Relaxed crystal structures

LuVO4 (I41/amd), relaxed in HSE06:
{"group": "I4_1/amd", "origin": 2, "cell": {"a": 7.035, "c": 6.21}, "sites": [["Lu", "4a", 0, 0.75, 0.125], ["V", "4b", 0, 0.25, 0.375], ["O", "16h", 0, 0.0647, 0.2009]]}
